Relaxed structures: Al0.3125Ga0.6875N/AlN on AlN(10−10)

Each layer is strained to the substrate's lattice, and an alloy is one quasirandom cell.

A superlattice of the two layers (Al42Ga22N64), relaxed in r2SCAN:
128
Lattice="9.94 0 0 0 6.204 0 0 0 21.8481" pbc="T T T"
N 0.679 1.511 0.912
Ga 3.712 1.54 0.909
N 5.646 1.512 0.892
Ga 8.682 1.54 0.91
N 0.673 4.694 0.911
Al 3.711 4.663 0.916
N 5.589 4.694 0.895
Ga 8.683 4.663 0.908
N 3.164 3.134 1.838
Ga 6.184 3.108 1.839
N 3.101 6.169 1.844
Al 6.183 6.2 1.844
Ga 1.236 3.104 1.86
N 8.113 3.104 1.864
Al 1.237 6.202 1.868
N 8.051 6.202 1.87
N 5.621 0.001 3.634
N 0.709 0.003 3.687
Ga 3.696 0.001 3.69
Ga 8.711 0.002 3.683
N 0.698 3.099 3.729
Ga 3.694 3.099 3.699
N 5.611 3.102 3.677
Ga 8.71 3.099 3.694
Al 1.24 1.547 4.637
Ga 6.188 1.547 4.633
N 8.11 1.547 4.646
Al 1.227 4.656 4.634
N 3.086 4.656 4.645
Ga 6.2 4.659 4.626
N 8.121 4.656 4.643
N 3.107 1.547 4.687
N 0.684 1.587 6.439
N 0.689 4.617 6.444
Al 3.707 1.559 6.469
N 5.578 1.588 6.474
Ga 8.701 1.558 6.475
Ga 3.707 4.644 6.471
N 5.633 4.619 6.473
Ga 8.7 4.644 6.479
Ga 1.242 0.003 7.405
N 3.164 0.035 7.4
Ga 6.188 0.007 7.404
N 8.117 0.002 7.428
Al 1.24 3.098 7.4
N 3.1 3.064 7.398
Al 6.189 3.096 7.398
N 8.056 3.099 7.427
N 5.614 0 9.243
N 0.708 3.101 9.216
Ga 3.694 3.098 9.243
N 5.623 3.102 9.184
Ga 8.708 3.101 9.245
N 0.699 0 9.273
Ga 3.693 0.003 9.26
Ga 8.707 0.001 9.262
Al 1.227 1.559 10.177
N 3.095 1.556 10.234
Ga 6.198 1.561 10.187
N 8.127 1.556 10.229
Al 1.227 4.644 10.175
N 3.097 4.648 10.225
Ga 6.198 4.643 10.185
N 8.128 4.648 10.227
N 0.635 1.554 11.978
Al 3.696 1.552 12.006
N 5.584 1.554 12.031
Al 8.687 1.553 12.008
N 0.637 4.65 11.976
N 5.584 4.65 12.029
Al 3.695 4.651 12.002
Al 8.688 4.651 12.007
Al 1.22 0 12.879
N 3.11 0 12.896
Al 6.19 0 12.899
N 8.087 0 12.892
Al 1.22 3.102 12.885
N 3.11 3.102 12.899
Al 6.19 3.102 12.905
N 8.086 3.102 12.895
N 0.629 0 14.676
Al 3.701 0 14.684
N 5.599 0 14.689
Al 8.673 0 14.684
N 0.629 3.102 14.678
Al 3.702 3.102 14.686
N 5.599 3.102 14.692
Al 8.673 3.102 14.685
Al 1.218 1.551 15.577
N 3.114 1.551 15.582
Al 6.187 1.551 15.584
N 8.084 1.551 15.578
Al 1.217 4.653 15.576
N 3.113 4.653 15.58
Al 6.187 4.653 15.583
N 8.084 4.653 15.577
N 0.629 1.552 17.372
Al 3.7 1.552 17.374
N 5.598 1.552 17.374
Al 8.673 1.552 17.367
N 0.628 4.652 17.37
Al 3.701 4.653 17.369
N 5.598 4.652 17.373
Al 8.672 4.653 17.365
Al 6.186 0 18.265
N 8.083 0 18.256
Al 1.216 3.103 18.272
N 3.112 3.105 18.267
Al 6.186 3.103 18.27
N 8.084 3.103 18.259
Al 1.216 6.203 18.267
N 3.111 6.201 18.264
Al 8.674 3.105 20.047
Al 8.674 6.201 20.042
N 5.593 0.001 20.052
N 0.628 3.106 20.071
Al 3.702 3.108 20.057
N 5.595 3.103 20.064
N 0.626 6.201 20.06
Al 3.702 6.199 20.052
Al 6.189 1.547 20.945
N 3.1 1.55 20.913
N 8.076 1.55 20.912
N 8.064 4.654 20.917
Al 1.218 1.546 20.957
Al 1.228 4.658 20.964
N 3.121 4.654 20.967
Al 6.176 4.659 20.955
